Relaxed point defects in Sr5Cu6O8 (Im-3m)

Each is one defect in a periodic cell, named by the atoms that it adds and removes. Nearby atoms may have rearranged, and its site needn't be the most stable one. Unless it was free, the lattice is the bulk crystal's, which may come from another functional.

Cu in place of one O atom (Cu25O31Sr20, charge -2, atomic moments summing to 0.9 μB), loosely relaxed in r2SCAN:
76
Lattice="0 0 -10.3624 0 10.3624 0 10.3624 0 0" pbc="T T T"
O 7.832 7.819 -10.353
Sr 2.391 10.326 -10.325
Sr 7.919 10.34 -10.342
Cu 5.164 1.448 -9.102
Cu 5.181 9.059 -9.064
O 0.365 8.374 -8.375
O 10.352 2.454 -7.986
Sr 2.714 7.852 -7.853
O 2.606 0.067 -7.836
Sr 2.618 2.586 -7.834
Sr 7.719 2.57 -7.831
Sr 5.161 5.194 -7.818
O 5.208 7.751 -7.753
Sr 7.633 7.825 -7.825
O 7.832 10.356 -7.822
O 5.175 2.671 -7.722
O 7.454 5.139 -7.705
Cu 1.081 5.153 -7.741
O 2.874 5.154 -7.702
Cu 9.251 5.15 -7.744
Sr 10.361 0.091 -7.52
Cu 10.333 7.142 -7.144
Cu 6.575 0.034 -6.488
Cu 3.886 0.053 -6.541
Cu 10.351 3.381 -6.341
Cu 10.334 5.552 -5.554
Cu 1.333 1.663 -5.151
Sr 5.172 2.604 -5.213
O 2.789 2.727 -5.187
O 7.556 2.729 -5.19
Sr 2.746 5.168 -5.172
O 5.168 5.176 -5.176
Sr 7.583 5.169 -5.167
Cu 1.081 7.738 -5.157
O 2.874 7.699 -5.16
Sr 5.16 7.818 -5.196
O 5.199 0.038 -5.141
O 10.354 0.427 -5.112
Cu 9.005 1.655 -5.15
O 7.455 7.708 -5.131
Cu 9.252 7.744 -5.149
Cu 10.357 3.85 -3.851
Cu 3.9 0.034 -3.703
Cu 6.506 0.027 -3.733
Cu 10.351 6.339 -3.383
Sr 10.355 0.027 -2.685
O 5.172 2.71 -2.711
O 2.786 5.187 -2.732
O 7.553 5.189 -2.725
O 5.174 7.721 -2.672
Sr 2.573 2.568 -2.569
Sr 7.769 2.569 -2.569
Sr 5.167 5.212 -2.604
Sr 2.619 7.832 -2.589
Sr 7.719 7.832 -2.567
O 2.533 0.019 -2.482
O 7.829 0.015 -2.475
O 10.354 2.514 -2.514
O 10.352 7.984 -2.457
Cu 1.333 5.15 -1.664
Cu 9.005 5.15 -1.655
Cu 5.163 9.104 -1.452
Cu 5.159 1.409 -1.407
O 10.355 5.111 -0.427
O 10.332 0.152 -0.153
Cu 3.888 6.543 -0.053
Sr 10.36 7.521 -0.094
O 2.607 7.837 -0.069
O 5.167 0.048 -0.049
O 2.532 2.481 -0.02
O 7.83 2.475 -0.014
Sr 10.356 2.684 -0.028
Cu 3.896 3.704 -0.035
Cu 6.502 3.729 -0.029
O 5.197 5.14 -0.038
Cu 6.577 6.483 -0.035

Cu in place of one O atom (Cu25O31Sr20, charge -4, atomic moments summing to 0.6 μB), loosely relaxed in r2SCAN:
76
Lattice="0 0 -10.3624 0 10.3624 0 10.3624 0 0" pbc="T T T"
O 7.82 7.819 -10.34
Sr 2.29 10.275 -10.26
Sr 7.926 10.334 -10.325
Cu 5.149 1.44 -9.09
Cu 5.182 9.049 -9.059
O 0.53 8.518 -8.519
O 10.358 2.383 -8.006
O 2.659 0.084 -7.812
Sr 2.583 2.587 -7.817
Sr 7.75 2.573 -7.814
Cu 1.078 5.244 -7.814
Sr 5.156 5.175 -7.797
Cu 9.245 5.251 -7.801
Sr 2.735 7.839 -7.845
Sr 7.619 7.802 -7.804
O 7.818 10.337 -7.816
O 5.177 2.663 -7.708
O 2.88 5.131 -7.677
O 7.438 5.103 -7.666
O 5.213 7.739 -7.742
Sr 10.346 0.066 -7.428
Cu 10.356 7.267 -7.268
Cu 6.578 0.032 -6.467
Cu 3.896 0.056 -6.492
Cu 10.35 3.428 -6.417
Cu 10.33 5.614 -5.614
Cu 9.245 7.801 -5.25
Sr 5.167 2.605 -5.2
O 2.82 2.728 -5.16
O 7.518 2.711 -5.164
Sr 2.675 5.17 -5.167
O 5.161 5.17 -5.174
Sr 7.641 5.157 -5.153
Cu 1.078 7.813 -5.248
Sr 5.154 7.793 -5.174
O 5.204 0.026 -5.106
O 10.359 0.459 -5.073
Cu 1.329 1.705 -5.13
Cu 9.006 1.68 -5.133
O 2.879 7.675 -5.137
O 7.438 7.67 -5.105
Cu 10.344 3.915 -3.914
Cu 3.9 0.022 -3.665
Cu 6.502 0.025 -3.703
Cu 10.347 6.419 -3.428
Sr 10.351 0.029 -2.705
O 5.167 2.697 -2.697
O 2.816 5.155 -2.729
O 7.516 5.161 -2.707
O 5.181 7.708 -2.663
Sr 2.55 2.555 -2.56
Sr 7.784 2.561 -2.566
Sr 5.162 5.201 -2.609
Sr 2.593 7.803 -2.602
Sr 7.75 7.808 -2.58
O 10.349 2.549 -2.547
O 10.361 8.008 -2.381
O 2.535 10.357 -2.438
O 7.824 10.358 -2.449
Cu 1.326 5.126 -1.705
Cu 9.005 5.133 -1.679
Cu 5.14 1.395 -1.394
Cu 5.148 9.093 -1.445
O 10.359 5.069 -0.458
O 10.287 0.228 -0.237
Cu 3.911 6.51 -0.065
Sr 10.344 7.42 -0.059
O 2.663 7.821 -0.092
O 5.147 0.036 -0.037
O 2.539 2.443 -0.002
O 7.825 2.453 0.001
Sr 10.355 2.696 -0.021
Cu 3.905 3.667 -0.024
Cu 6.503 3.706 -0.026
O 5.207 5.11 -0.03
Cu 6.589 6.461 -0.03

Cu in place of one Sr atom (Cu25O32Sr19, charge -1), loosely relaxed in r2SCAN:
76
Lattice="0 0 -10.3624 0 10.3624 0 10.3624 0 0" pbc="T T T"
O 5.087 0.05 -10.311
O 2.415 2.415 -10.312
Cu 6.372 3.609 -10.325
O 0.051 5.089 -10.311
O 5.103 5.104 -10.295
Cu 3.61 6.373 -10.326
Cu 6.479 6.481 -10.326
Cu 3.713 3.71 -10.173
Cu 5.025 1.478 -8.887
Cu 1.477 5.027 -8.888
Cu 9.144 5.157 -8.846
Cu 5.156 9.142 -8.845
Cu 2.072 2.072 -8.279
O 2.416 0.044 -7.942
O 0.043 2.417 -7.941
O 10.343 7.819 -7.904
O 7.818 10.346 -7.905
Sr 7.811 2.592 -7.77
Sr 2.587 7.817 -7.774
Sr 7.759 7.761 -7.78
Sr 10.301 10.298 -7.839
Sr 5.168 5.163 -7.717
O 7.728 5.193 -7.664
O 5.191 7.726 -7.662
O 5.392 2.741 -7.618
O 2.742 5.393 -7.62
Cu 6.375 0.034 -6.743
Cu 0.032 6.379 -6.74
Cu 3.712 0.186 -6.645
Cu 0.185 3.712 -6.642
O 0.051 0.049 -5.274
O 5.105 0.067 -5.252
Cu 1.477 1.476 -5.337
O 0.066 5.107 -5.251
Cu 9.147 1.516 -5.205
Sr 5.172 2.645 -5.193
O 7.731 2.697 -5.17
Sr 2.643 5.168 -5.192
Sr 7.814 5.188 -5.169
O 2.699 7.727 -5.173
O 7.726 7.721 -5.183
Sr 5.191 7.815 -5.165
Cu 9.035 9.024 -5.216
Cu 1.515 9.142 -5.207
O 5.237 5.238 -5.124
O 2.744 2.741 -4.967
Cu 3.618 0.033 -3.978
Cu 0.032 3.619 -3.977
Cu 6.48 0.035 -3.874
Cu 0.034 6.485 -3.875
Sr 10.318 10.322 -2.662
Sr 7.753 2.59 -2.608
O 5.19 2.699 -2.633
O 2.698 5.189 -2.633
O 7.727 5.181 -2.638
O 5.182 7.724 -2.636
Sr 2.591 7.752 -2.611
Sr 7.759 7.762 -2.601
O 10.352 7.792 -2.567
O 7.788 10.353 -2.568
O 10.341 2.453 -2.537
Sr 2.588 2.589 -2.544
Sr 5.192 5.193 -2.547
O 2.451 10.342 -2.538
Cu 9.039 5.143 -1.339
Cu 5.143 9.034 -1.335
Cu 5.153 1.513 -1.219
Cu 1.51 5.153 -1.223
Sr 10.303 2.526 -0.056
Sr 2.524 10.302 -0.054
O 10.281 10.283 -0.083
O 7.819 2.451 -0.017
Sr 10.315 7.705 -0.032
O 2.45 7.819 -0.02
O 7.785 7.788 -0.012
Sr 7.702 10.316 -0.034
